Relaxed structures from a DFT study of these cases:
- a single Mo adatom on Co(0001)
- a 2-atom Mo cluster on Co(0001)
- a 3-atom Mo cluster on Co(0001)
- a 4-atom Mo cluster on Co(0001)
- a 5-atom Mo cluster on Co(0001)
- a 6-atom Mo cluster on Co(0001)

They can include metastable forms and reference structures, such as a clean host or a free molecule. Learned potentials proposed many of the starting structures, and made any amorphous part.

A slab (Co64Mo5, net moment 108.7 μB), relaxed in RPBE with the first 32 atoms held:
69
Lattice="10.0624 0 0 5.0312 8.7143 0 0 0 25.014" pbc="T T F"
Co 0 0 2.042
Co 2.516 0 2.042
Co 5.031 0 2.042
Co 7.547 0 2.042
Co 1.258 2.179 2.042
Co 3.773 2.179 2.042
Co 6.289 2.179 2.042
Co 8.804 2.179 2.042
Co 2.516 4.357 2.042
Co 5.031 4.357 2.042
Co 7.547 4.357 2.042
Co 10.062 4.357 2.042
Co 3.773 6.536 2.042
Co 6.289 6.536 2.042
Co 8.804 6.536 2.042
Co 11.32 6.536 2.042
Co 2.516 1.452 4.087
Co 5.031 1.452 4.087
Co 7.547 1.452 4.087
Co 10.062 1.452 4.087
Co 3.773 3.631 4.087
Co 6.289 3.631 4.087
Co 8.804 3.631 4.087
Co 11.32 3.631 4.087
Co 5.031 5.81 4.087
Co 7.547 5.81 4.087
Co 10.062 5.81 4.087
Co 12.578 5.81 4.087
Co 6.289 7.988 4.087
Co 8.804 7.988 4.087
Co 11.32 7.988 4.087
Co 13.836 7.988 4.087
Co 2.487 0 6.144
Co 5.054 0.001 6.147
Co 1.264 2.189 6.148
Co 6.29 2.189 6.14
Co 8.79 2.175 6.14
Co 10.066 4.36 6.148
Co 8.807 6.537 6.138
Co 3.775 2.188 6.16
Co 7.552 4.346 6.169
Co 2.525 4.366 6.168
Co 5.038 4.367 6.182
Co 3.774 6.532 6.202
Co 6.282 6.543 6.172
Co 11.33 6.541 6.175
Co 5.031 8.687 6.157
Co 12.584 8.708 6.185
Co 7.502 1.449 8.147
Co 10.059 1.415 8.076
Co 5.032 1.46 8.123
Co 3.784 3.627 8.149
Co 8.793 8.067 8.088
Co 2.545 1.445 8.152
Co 6.278 3.613 8.181
Co 8.845 3.627 8.212
Co 11.355 3.642 8.18
Co 5.041 5.81 8.168
Co 7.528 5.812 8.162
Co 10.073 5.848 8.186
Co 12.568 5.802 8.166
Co 6.315 7.996 8.198
Co 11.308 7.994 8.184
Co 13.829 8 8.167
Mo 8.764 6.632 10.073
Mo 11.073 2.152 10.2
Mo 8.834 1.986 10.265
Mo 7.652 4.394 10.265
Mo 10.098 4.511 10.329

A slab (Co64Mo5, net moment 108.3 μB), relaxed in RPBE with the first 32 atoms held:
69
Lattice="10.0624 0 0 5.0312 8.7143 0 0 0 25.014" pbc="T T F"
Co 0 0 2.042
Co 2.516 0 2.042
Co 5.031 0 2.042
Co 7.547 0 2.042
Co 1.258 2.179 2.042
Co 3.773 2.179 2.042
Co 6.289 2.179 2.042
Co 8.804 2.179 2.042
Co 2.516 4.357 2.042
Co 5.031 4.357 2.042
Co 7.547 4.357 2.042
Co 10.062 4.357 2.042
Co 3.773 6.536 2.042
Co 6.289 6.536 2.042
Co 8.804 6.536 2.042
Co 11.32 6.536 2.042
Co 2.516 1.452 4.087
Co 5.031 1.452 4.087
Co 7.547 1.452 4.087
Co 10.062 1.452 4.087
Co 3.773 3.631 4.087
Co 6.289 3.631 4.087
Co 8.804 3.631 4.087
Co 11.32 3.631 4.087
Co 5.031 5.81 4.087
Co 7.547 5.81 4.087
Co 10.062 5.81 4.087
Co 12.578 5.81 4.087
Co 6.289 7.988 4.087
Co 8.804 7.988 4.087
Co 11.32 7.988 4.087
Co 13.836 7.988 4.087
Co 10.06 0.005 6.138
Co 5.044 4.361 6.146
Co 7.542 4.362 6.134
Co 12.574 4.36 6.14
Co 6.292 6.524 6.148
Co 13.832 6.54 6.141
Co 2.536 0.013 6.165
Co 7.537 0.004 6.173
Co 1.277 2.171 6.154
Co 3.774 2.157 6.164
Co 6.28 2.176 6.183
Co 8.79 2.18 6.153
Co 10.057 4.371 6.155
Co 8.803 6.547 6.183
Co 11.313 6.545 6.173
Co 10.067 8.713 6.207
Co 10.059 1.504 8.125
Co 3.779 3.607 8.101
Co 8.799 3.637 8.119
Co 11.278 3.613 8.13
Co 6.313 7.997 8.105
Co 2.49 1.467 8.205
Co 5.034 1.464 8.172
Co 7.551 1.462 8.162
Co 6.321 3.63 8.159
Co 4.996 5.831 8.227
Co 7.563 5.785 8.161
Co 10.057 5.804 8.161
Co 12.541 5.798 8.181
Co 8.797 7.982 8.173
Co 11.342 7.977 8.18
Co 13.83 8.029 8.181
Mo 2.675 4.261 10.175
Mo 13.688 6.633 10.247
Mo 5.193 8.652 10.165
Mo 4.97 4.282 10.257
Mo 6.308 6.629 10.253

A slab (Co64Mo5, net moment 110.5 μB), relaxed in RPBE with the first 32 atoms held:
69
Lattice="10.0624 0 0 5.0312 8.7143 0 0 0 25.014" pbc="T T F"
Co 0 0 2.042
Co 2.516 0 2.042
Co 5.031 0 2.042
Co 7.547 0 2.042
Co 1.258 2.179 2.042
Co 3.773 2.179 2.042
Co 6.289 2.179 2.042
Co 8.804 2.179 2.042
Co 2.516 4.357 2.042
Co 5.031 4.357 2.042
Co 7.547 4.357 2.042
Co 10.062 4.357 2.042
Co 3.773 6.536 2.042
Co 6.289 6.536 2.042
Co 8.804 6.536 2.042
Co 11.32 6.536 2.042
Co 2.516 1.452 4.087
Co 5.031 1.452 4.087
Co 7.547 1.452 4.087
Co 10.062 1.452 4.087
Co 3.773 3.631 4.087
Co 6.289 3.631 4.087
Co 8.804 3.631 4.087
Co 11.32 3.631 4.087
Co 5.031 5.81 4.087
Co 7.547 5.81 4.087
Co 10.062 5.81 4.087
Co 12.578 5.81 4.087
Co 6.289 7.988 4.087
Co 8.804 7.988 4.087
Co 11.32 7.988 4.087
Co 13.836 7.988 4.087
Co 6.282 2.174 6.099
Co 8.822 2.189 6.135
Co 7.564 4.367 6.133
Co 5.037 0.014 6.169
Co 1.276 2.195 6.165
Co 3.788 2.175 6.168
Co 5.026 4.379 6.162
Co 10.069 4.361 6.175
Co 12.575 4.368 6.168
Co 3.783 6.541 6.235
Co 6.277 6.533 6.167
Co 8.829 6.544 6.165
Co 11.328 6.528 6.169
Co 7.543 8.712 6.174
Co 12.595 8.698 6.163
Co 15.085 8.705 6.169
Co 10.11 1.431 8.119
Co 7.519 1.459 8.085
Co 3.733 3.646 8.136
Co 6.283 3.6 8.08
Co 7.552 5.862 8.117
Co 11.313 7.946 8.137
Co 2.518 1.453 8.156
Co 8.818 3.641 8.216
Co 11.309 3.621 8.164
Co 10.049 5.805 8.163
Co 12.578 5.808 8.172
Co 6.281 7.983 8.151
Co 8.807 7.99 8.156
Co 13.827 8.006 8.249
Co 5.016 1.444 8.264
Co 5.044 5.79 8.252
Mo 8.761 2.004 10.129
Mo 7.359 4.418 10.127
Mo 6.499 0.695 10.184
Mo 5.105 3.121 10.181
Mo 6.933 2.551 11.692

A slab (Co64Mo5, net moment 109.8 μB), relaxed in RPBE with the first 32 atoms held:
69
Lattice="10.0624 0 0 5.0312 8.7143 0 0 0 25.014" pbc="T T F"
Co 0 0 2.042
Co 2.516 0 2.042
Co 5.031 0 2.042
Co 7.547 0 2.042
Co 1.258 2.179 2.042
Co 3.773 2.179 2.042
Co 6.289 2.179 2.042
Co 8.804 2.179 2.042
Co 2.516 4.357 2.042
Co 5.031 4.357 2.042
Co 7.547 4.357 2.042
Co 10.062 4.357 2.042
Co 3.773 6.536 2.042
Co 6.289 6.536 2.042
Co 8.804 6.536 2.042
Co 11.32 6.536 2.042
Co 2.516 1.452 4.087
Co 5.031 1.452 4.087
Co 7.547 1.452 4.087
Co 10.062 1.452 4.087
Co 3.773 3.631 4.087
Co 6.289 3.631 4.087
Co 8.804 3.631 4.087
Co 11.32 3.631 4.087
Co 5.031 5.81 4.087
Co 7.547 5.81 4.087
Co 10.062 5.81 4.087
Co 12.578 5.81 4.087
Co 6.289 7.988 4.087
Co 8.804 7.988 4.087
Co 11.32 7.988 4.087
Co 13.836 7.988 4.087
Co 2.51 0.008 6.126
Co 6.296 2.19 6.134
Co 7.577 4.376 6.149
Co 10.073 8.697 6.132
Co 7.538 0.015 6.179
Co 10.067 0.021 6.159
Co 3.777 2.184 6.184
Co 8.807 2.19 6.169
Co 11.311 2.201 6.162
Co 2.531 4.35 6.216
Co 5.014 4.363 6.151
Co 10.073 4.364 6.189
Co 6.288 6.539 6.179
Co 8.816 6.537 6.172
Co 11.329 6.525 6.177
Co 13.828 6.531 6.162
Co 5.074 1.379 8.123
Co 2.473 1.46 8.125
Co 6.302 3.712 8.059
Co 6.28 7.996 8.149
Co 8.726 7.996 8.117
Co 13.885 7.969 8.105
Co 7.57 1.52 8.216
Co 10.054 1.453 8.167
Co 8.801 3.648 8.16
Co 11.333 3.627 8.165
Co 5.029 5.811 8.152
Co 7.552 5.822 8.172
Co 10.055 5.803 8.173
Co 12.596 5.801 8.182
Co 11.334 7.922 8.226
Co 3.821 3.589 8.261
Mo 7.556 0.05 10.122
Mo 3.863 1.356 10.213
Mo 6.134 2.502 10.175
Mo 9.869 7.876 10.241
Mo 6.021 0.712 11.768

A slab (Co64Mo5, net moment 109 μB), relaxed in RPBE with the first 32 atoms held:
69
Lattice="10.0624 0 0 5.0312 8.7143 0 0 0 25.014" pbc="T T F"
Co 0 0 2.042
Co 2.516 0 2.042
Co 5.031 0 2.042
Co 7.547 0 2.042
Co 1.258 2.179 2.042
Co 3.773 2.179 2.042
Co 6.289 2.179 2.042
Co 8.804 2.179 2.042
Co 2.516 4.357 2.042
Co 5.031 4.357 2.042
Co 7.547 4.357 2.042
Co 10.062 4.357 2.042
Co 3.773 6.536 2.042
Co 6.289 6.536 2.042
Co 8.804 6.536 2.042
Co 11.32 6.536 2.042
Co 2.516 1.452 4.087
Co 5.031 1.452 4.087
Co 7.547 1.452 4.087
Co 10.062 1.452 4.087
Co 3.773 3.631 4.087
Co 6.289 3.631 4.087
Co 8.804 3.631 4.087
Co 11.32 3.631 4.087
Co 5.031 5.81 4.087
Co 7.547 5.81 4.087
Co 10.062 5.81 4.087
Co 12.578 5.81 4.087
Co 6.289 7.988 4.087
Co 8.804 7.988 4.087
Co 11.32 7.988 4.087
Co 13.836 7.988 4.087
Co 3.738 2.202 6.113
Co 6.312 2.166 6.128
Co 5.028 4.353 6.145
Co 7.572 4.381 6.12
Co 10.09 4.366 6.137
Co 8.809 6.505 6.14
Co 10.079 8.7 6.144
Co 0.005 0.002 6.18
Co 2.523 0.007 6.16
Co 7.538 0.017 6.227
Co 8.788 2.168 6.191
Co 11.305 2.192 6.175
Co 12.565 4.375 6.16
Co 3.777 6.542 6.179
Co 6.302 6.532 6.191
Co 11.327 6.555 6.191
Co 3.732 3.706 8.15
Co 6.403 3.664 8.068
Co 8.894 3.655 8.105
Co 10.075 5.803 8.135
Co 8.782 7.891 8.074
Co 2.389 1.411 8.188
Co 10.041 1.459 8.179
Co 11.345 3.626 8.188
Co 5.046 5.809 8.173
Co 7.548 5.803 8.216
Co 12.581 5.828 8.157
Co 6.285 7.967 8.177
Co 11.327 7.971 8.23
Co 13.845 7.99 8.16
Mo 4.983 1.491 8.254
Co 7.574 1.443 8.408
Co 7.706 3.202 10.026
Mo 3.678 0.316 10.245
Mo 5.195 3.871 10.21
Mo 3.112 2.544 10.363
Mo 5.869 1.626 10.603

A slab (Co64Mo5, net moment 115.4 μB), relaxed in r2SCAN+rVV10 with the first 32 atoms held:
69
Lattice="9.8556 0 0 4.9278 8.5352 0 0 0 24.5" pbc="T T F"
Co 0 0 2
Co 2.464 0 2
Co 4.928 0 2
Co 7.392 0 2
Co 1.232 2.134 2
Co 3.695 2.134 2
Co 6.16 2.134 2
Co 8.623 2.134 2
Co 2.464 4.268 2
Co 4.928 4.268 2
Co 7.392 4.268 2
Co 9.855 4.268 2
Co 3.695 6.402 2
Co 6.16 6.402 2
Co 8.623 6.402 2
Co 11.087 6.402 2
Co 2.464 1.422 4.003
Co 4.928 1.422 4.003
Co 7.392 1.422 4.003
Co 9.855 1.422 4.003
Co 3.695 3.556 4.003
Co 6.16 3.556 4.003
Co 8.623 3.556 4.003
Co 11.087 3.556 4.003
Co 4.928 5.691 4.003
Co 7.392 5.691 4.003
Co 9.855 5.691 4.003
Co 12.32 5.691 4.003
Co 6.16 7.824 4.003
Co 8.623 7.824 4.003
Co 11.087 7.824 4.003
Co 13.552 7.824 4.003
Co 6.151 2.144 6.03
Co 8.602 2.133 6.031
Co 9.862 4.259 6.039
Co 8.631 6.406 6.035
Co 2.428 0.005 6.053
Co 4.961 0.002 6.052
Co 1.239 2.145 6.05
Co 3.699 2.136 6.063
Co 4.932 4.279 6.077
Co 7.391 4.253 6.071
Co 12.323 4.279 6.07
Co 3.697 6.394 6.106
Co 6.159 6.41 6.084
Co 11.099 6.408 6.082
Co 4.927 8.502 6.06
Co 12.328 8.518 6.088
Co 9.847 1.385 7.91
Co 8.616 7.898 7.934
Co 2.492 1.422 8.033
Co 4.925 1.43 7.994
Co 7.342 1.418 7.985
Co 3.704 3.549 8.005
Co 6.155 3.541 8.047
Co 8.665 3.562 8.037
Co 11.12 3.55 8.039
Co 4.95 5.685 8.035
Co 7.408 5.7 8.004
Co 9.868 5.692 8.011
Co 12.323 5.682 8.039
Co 13.548 7.827 8.041
Co 6.19 7.833 8.122
Co 11.068 7.826 8.098
Mo 8.69 6.552 9.938
Mo 8.508 1.909 10.109
Mo 10.71 2.002 10.06
Mo 7.449 4.343 10.118
Mo 9.829 4.441 10.215

A slab (Co64Mo5, net moment 115.6 μB), relaxed in r2SCAN+rVV10 with the first 32 atoms held:
69
Lattice="9.8556 0 0 4.9278 8.5352 0 0 0 24.5" pbc="T T F"
Co 0 0 2
Co 2.464 0 2
Co 4.928 0 2
Co 7.392 0 2
Co 1.232 2.134 2
Co 3.695 2.134 2
Co 6.16 2.134 2
Co 8.623 2.134 2
Co 2.464 4.268 2
Co 4.928 4.268 2
Co 7.392 4.268 2
Co 9.855 4.268 2
Co 3.695 6.402 2
Co 6.16 6.402 2
Co 8.623 6.402 2
Co 11.087 6.402 2
Co 2.464 1.422 4.003
Co 4.928 1.422 4.003
Co 7.392 1.422 4.003
Co 9.855 1.422 4.003
Co 3.695 3.556 4.003
Co 6.16 3.556 4.003
Co 8.623 3.556 4.003
Co 11.087 3.556 4.003
Co 4.928 5.691 4.003
Co 7.392 5.691 4.003
Co 9.855 5.691 4.003
Co 12.32 5.691 4.003
Co 6.16 7.824 4.003
Co 8.623 7.824 4.003
Co 11.087 7.824 4.003
Co 13.552 7.824 4.003
Co 2.451 0.004 6.022
Co 6.157 2.137 6.034
Co 4.903 4.277 6.042
Co 9.86 8.511 6.018
Co 7.386 0.013 6.073
Co 9.858 0.022 6.061
Co 3.705 2.131 6.094
Co 8.622 2.148 6.066
Co 11.075 2.154 6.061
Co 2.482 4.256 6.122
Co 7.416 4.284 6.05
Co 9.865 4.269 6.092
Co 6.159 6.401 6.087
Co 8.634 6.395 6.072
Co 11.092 6.379 6.075
Co 13.542 6.395 6.06
Co 6.158 3.623 7.907
Co 4.986 1.33 8.009
Co 2.427 1.438 7.984
Co 9.843 1.425 8.039
Co 8.613 3.572 8.027
Co 11.101 3.555 8.03
Co 4.927 5.689 8.017
Co 6.146 7.831 8.017
Co 8.546 7.842 7.961
Co 11.129 7.78 8.035
Co 13.604 7.796 7.965
Co 7.419 1.474 8.062
Co 3.745 3.503 8.147
Co 7.397 5.701 8.052
Co 9.848 5.676 8.05
Co 12.325 5.686 8.058
Mo 7.44 0.06 10.016
Mo 6.008 2.478 10.024
Mo 9.714 7.692 10.046
Mo 3.748 1.323 10.091
Mo 5.881 0.717 11.597

A slab (Co64Mo6, net moment 110 μB), relaxed in RPBE with the first 32 atoms held:
70
Lattice="10.0624 0 0 5.0312 8.7143 0 0 0 25.014" pbc="T T F"
Co 0 0 2.042
Co 2.516 0 2.042
Co 5.031 0 2.042
Co 7.547 0 2.042
Co 1.258 2.179 2.042
Co 3.773 2.179 2.042
Co 6.289 2.179 2.042
Co 8.804 2.179 2.042
Co 2.516 4.357 2.042
Co 5.031 4.357 2.042
Co 7.547 4.357 2.042
Co 10.062 4.357 2.042
Co 3.773 6.536 2.042
Co 6.289 6.536 2.042
Co 8.804 6.536 2.042
Co 11.32 6.536 2.042
Co 2.516 1.452 4.087
Co 5.031 1.452 4.087
Co 7.547 1.452 4.087
Co 10.062 1.452 4.087
Co 3.773 3.631 4.087
Co 6.289 3.631 4.087
Co 8.804 3.631 4.087
Co 11.32 3.631 4.087
Co 5.031 5.81 4.087
Co 7.547 5.81 4.087
Co 10.062 5.81 4.087
Co 12.578 5.81 4.087
Co 6.289 7.988 4.087
Co 8.804 7.988 4.087
Co 11.32 7.988 4.087
Co 13.836 7.988 4.087
Co 6.272 2.188 6.133
Co 8.812 2.17 6.137
Co 10.07 4.367 6.131
Co 8.806 6.535 6.139
Co 1.266 2.166 6.152
Co 3.778 2.196 6.183
Co 2.549 4.363 6.169
Co 5.017 4.366 6.177
Co 7.559 4.364 6.154
Co 6.28 6.531 6.178
Co 11.334 6.511 6.151
Co 13.832 6.551 6.218
Co 5.024 8.703 6.169
Co 7.543 8.706 6.164
Co 10.067 8.713 6.15
Co 12.586 8.71 6.178
Co 7.503 1.482 8.112
Co 8.844 3.624 8.146
Co 11.362 3.635 8.09
Co 6.29 3.69 8.123
Co 11.3 7.927 8.118
Co 6.285 7.991 8.145
Co 8.802 7.979 8.133
Co 2.554 1.422 8.157
Co 5.005 1.408 8.176
Co 10.072 1.436 8.18
Co 3.793 3.597 8.245
Co 5.019 5.823 8.169
Co 7.551 5.841 8.163
Co 10.045 5.841 8.153
Co 12.565 5.801 8.181
Co 13.812 8.03 8.241
Mo 11.263 2.378 10.243
Mo 7.731 4.315 10.249
Mo 6.669 0.469 10.27
Mo 8.701 2.059 10.296
Mo 5.84 2.556 10.306
Mo 10.306 4.426 10.275

A slab (Co64Mo6, net moment 109.1 μB), relaxed in RPBE with the first 32 atoms held:
70
Lattice="10.0624 0 0 5.0312 8.7143 0 0 0 25.014" pbc="T T F"
Co 0 0 2.042
Co 2.516 0 2.042
Co 5.031 0 2.042
Co 7.547 0 2.042
Co 1.258 2.179 2.042
Co 3.773 2.179 2.042
Co 6.289 2.179 2.042
Co 8.804 2.179 2.042
Co 2.516 4.357 2.042
Co 5.031 4.357 2.042
Co 7.547 4.357 2.042
Co 10.062 4.357 2.042
Co 3.773 6.536 2.042
Co 6.289 6.536 2.042
Co 8.804 6.536 2.042
Co 11.32 6.536 2.042
Co 2.516 1.452 4.087
Co 5.031 1.452 4.087
Co 7.547 1.452 4.087
Co 10.062 1.452 4.087
Co 3.773 3.631 4.087
Co 6.289 3.631 4.087
Co 8.804 3.631 4.087
Co 11.32 3.631 4.087
Co 5.031 5.81 4.087
Co 7.547 5.81 4.087
Co 10.062 5.81 4.087
Co 12.578 5.81 4.087
Co 6.289 7.988 4.087
Co 8.804 7.988 4.087
Co 11.32 7.988 4.087
Co 13.836 7.988 4.087
Co 3.774 2.171 6.146
Co 12.558 4.346 6.087
Co 5.052 4.366 6.139
Co 3.791 6.552 6.137
Co 6.284 2.184 6.178
Co 8.788 2.168 6.154
Co 11.304 2.184 6.179
Co 10.061 4.338 6.18
Co 7.546 4.364 6.187
Co 6.296 6.541 6.192
Co 8.789 6.538 6.161
Co 11.311 6.54 6.151
Co 5.036 8.712 6.191
Co 7.54 8.699 6.161
Co 10.046 8.703 6.157
Co 12.577 8.707 6.179
Co 2.516 1.421 8.121
Co 8.771 3.587 8.149
Co 3.778 3.686 8.055
Co 10.03 5.814 8.126
Co 12.63 5.785 8.052
Co 5.044 1.428 8.182
Co 7.522 1.44 8.158
Co 10.005 1.455 8.155
Co 6.274 3.632 8.191
Co 5.052 5.825 8.182
Co 7.552 5.807 8.182
Co 6.288 8.002 8.187
Co 8.818 7.994 8.162
Co 11.305 8.003 8.19
Co 13.829 7.977 8.189
Co 11.349 3.641 8.273
Mo 3.671 2.547 10.143
Mo 11.561 6.2 10.137
Mo 1.323 2.037 10.319
Mo 9.995 4.366 10.33
Mo 3.737 5.057 10.323
Mo 11.954 3.969 11.714

A slab (Co64Mo6, net moment 104.7 μB), relaxed in RPBE with the first 32 atoms held:
70
Lattice="10.0624 0 0 5.0312 8.7143 0 0 0 25.014" pbc="T T F"
Co 0 0 2.042
Co 2.516 0 2.042
Co 5.031 0 2.042
Co 7.547 0 2.042
Co 1.258 2.179 2.042
Co 3.773 2.179 2.042
Co 6.289 2.179 2.042
Co 8.804 2.179 2.042
Co 2.516 4.357 2.042
Co 5.031 4.357 2.042
Co 7.547 4.357 2.042
Co 10.062 4.357 2.042
Co 3.773 6.536 2.042
Co 6.289 6.536 2.042
Co 8.804 6.536 2.042
Co 11.32 6.536 2.042
Co 2.516 1.452 4.087
Co 5.031 1.452 4.087
Co 7.547 1.452 4.087
Co 10.062 1.452 4.087
Co 3.773 3.631 4.087
Co 6.289 3.631 4.087
Co 8.804 3.631 4.087
Co 11.32 3.631 4.087
Co 5.031 5.81 4.087
Co 7.547 5.81 4.087
Co 10.062 5.81 4.087
Co 12.578 5.81 4.087
Co 6.289 7.988 4.087
Co 8.804 7.988 4.087
Co 11.32 7.988 4.087
Co 13.836 7.988 4.087
Co 5.004 0.009 6.137
Co 1.287 2.189 6.146
Co 6.273 2.195 6.141
Co 8.81 2.185 6.137
Co 11.318 6.527 6.144
Co 12.595 8.709 6.132
Co 2.516 0.012 6.182
Co 3.775 2.185 6.2
Co 2.514 4.334 6.151
Co 10.086 4.346 6.158
Co 5.021 4.357 6.184
Co 7.54 4.353 6.158
Co 6.29 6.529 6.152
Co 8.805 6.55 6.172
Co 13.843 6.553 6.173
Co 5.025 8.7 6.179
Co 7.495 1.488 8.094
Co 10.134 1.51 8.088
Co 12.588 5.725 8.1
Co 5.073 5.792 8.144
Co 7.556 5.804 8.142
Co 6.354 7.944 8.135
Co 11.248 8.012 8.075
Co 2.523 1.448 8.189
Co 5.025 1.456 8.168
Co 3.784 3.637 8.188
Co 6.293 3.631 8.167
Co 11.302 3.642 8.195
Co 8.808 3.676 8.166
Co 10.023 5.78 8.19
Co 8.814 7.99 8.206
Mo 13.809 8.024 8.585
Mo 11.461 6.645 10.002
Mo 8.811 2.005 10.115
Co 3.675 6.162 10.245
Mo 0.393 0.313 10.29
Mo 6.618 0.563 10.306
Mo 13.407 8.248 11.43

A slab (Co64Mo6, net moment 115.7 μB), relaxed in r2SCAN+rVV10 with the first 32 atoms held:
70
Lattice="9.8556 0 0 4.9278 8.5352 0 0 0 24.5" pbc="T T F"
Co 0 0 2
Co 2.464 0 2
Co 4.928 0 2
Co 7.392 0 2
Co 1.232 2.134 2
Co 3.695 2.134 2
Co 6.16 2.134 2
Co 8.623 2.134 2
Co 2.464 4.268 2
Co 4.928 4.268 2
Co 7.392 4.268 2
Co 9.855 4.268 2
Co 3.695 6.402 2
Co 6.16 6.402 2
Co 8.623 6.402 2
Co 11.087 6.402 2
Co 2.464 1.422 4.003
Co 4.928 1.422 4.003
Co 7.392 1.422 4.003
Co 9.855 1.422 4.003
Co 3.695 3.556 4.003
Co 6.16 3.556 4.003
Co 8.623 3.556 4.003
Co 11.087 3.556 4.003
Co 4.928 5.691 4.003
Co 7.392 5.691 4.003
Co 9.855 5.691 4.003
Co 12.32 5.691 4.003
Co 6.16 7.824 4.003
Co 8.623 7.824 4.003
Co 11.087 7.824 4.003
Co 13.552 7.824 4.003
Co 1.243 2.113 6.034
Co 6.136 2.139 6.03
Co 8.623 2.124 6.025
Co 9.872 4.28 6.028
Co 3.701 2.159 6.094
Co 2.499 4.277 6.082
Co 4.907 4.273 6.08
Co 7.408 4.27 6.055
Co 6.15 6.395 6.069
Co 8.63 6.398 6.055
Co 11.096 6.375 6.053
Co 13.547 6.421 6.118
Co 4.919 8.512 6.075
Co 7.389 8.519 6.059
Co 9.857 8.533 6.055
Co 12.329 8.53 6.088
Co 11.127 3.541 7.93
Co 2.501 1.381 8.011
Co 4.91 1.385 8.034
Co 9.873 1.418 7.994
Co 7.364 1.476 7.971
Co 8.675 3.547 7.982
Co 6.158 3.625 7.976
Co 4.903 5.702 8.03
Co 7.379 5.723 8.025
Co 9.834 5.701 8.038
Co 6.154 7.83 8.013
Co 8.626 7.81 8.004
Co 11.076 7.758 7.988
Co 12.313 5.687 8.059
Co 3.705 3.519 8.212
Co 13.521 7.882 8.168
Mo 6.495 0.431 10.127
Mo 8.583 1.942 10.127
Mo 11.128 2.224 10.129
Mo 5.739 2.518 10.149
Mo 7.701 4.207 10.089
Mo 10.28 4.259 10.147

A slab (Co64Mo6, net moment 115.6 μB), relaxed in r2SCAN+rVV10 with the first 32 atoms held:
70
Lattice="9.8556 0 0 4.9278 8.5352 0 0 0 24.5" pbc="T T F"
Co 0 0 2
Co 2.464 0 2
Co 4.928 0 2
Co 7.392 0 2
Co 1.232 2.134 2
Co 3.695 2.134 2
Co 6.16 2.134 2
Co 8.623 2.134 2
Co 2.464 4.268 2
Co 4.928 4.268 2
Co 7.392 4.268 2
Co 9.855 4.268 2
Co 3.695 6.402 2
Co 6.16 6.402 2
Co 8.623 6.402 2
Co 11.087 6.402 2
Co 2.464 1.422 4.003
Co 4.928 1.422 4.003
Co 7.392 1.422 4.003
Co 9.855 1.422 4.003
Co 3.695 3.556 4.003
Co 6.16 3.556 4.003
Co 8.623 3.556 4.003
Co 11.087 3.556 4.003
Co 4.928 5.691 4.003
Co 7.392 5.691 4.003
Co 9.855 5.691 4.003
Co 12.32 5.691 4.003
Co 6.16 7.824 4.003
Co 8.623 7.824 4.003
Co 11.087 7.824 4.003
Co 13.552 7.824 4.003
Co 3.722 2.116 6.016
Co 8.6 2.118 6.024
Co 4.95 4.294 6.039
Co 12.279 4.251 6.028
Co 3.721 6.42 6.034
Co 11.077 6.423 6.044
Co 0.016 0.013 6.096
Co 6.165 2.149 6.074
Co 11.078 2.163 6.089
Co 9.87 4.246 6.078
Co 7.382 4.292 6.074
Co 6.165 6.423 6.118
Co 8.606 6.403 6.06
Co 7.382 8.521 6.057
Co 9.846 8.519 6.059
Co 12.314 8.529 6.083
Co 2.492 1.399 7.948
Co 3.727 3.571 7.876
Co 12.368 5.703 7.892
Co 4.966 1.389 8.024
Co 7.363 1.403 8.025
Co 9.794 1.468 8.002
Co 8.574 3.523 7.951
Co 9.809 5.679 7.966
Co 8.633 7.829 8.037
Co 13.55 7.832 8.042
Co 6.145 3.555 8.082
Co 4.944 5.709 8.089
Co 7.375 5.689 8.064
Co 6.145 7.85 8.112
Co 11.072 7.821 8.085
Co 11.2 3.58 8.396
Mo 3.649 2.341 9.949
Mo 11.168 5.958 9.955
Mo 1.26 1.593 10.12
Mo 9.53 4.077 10.137
Mo 3.568 4.808 10.075
Mo 11.466 3.554 11.333
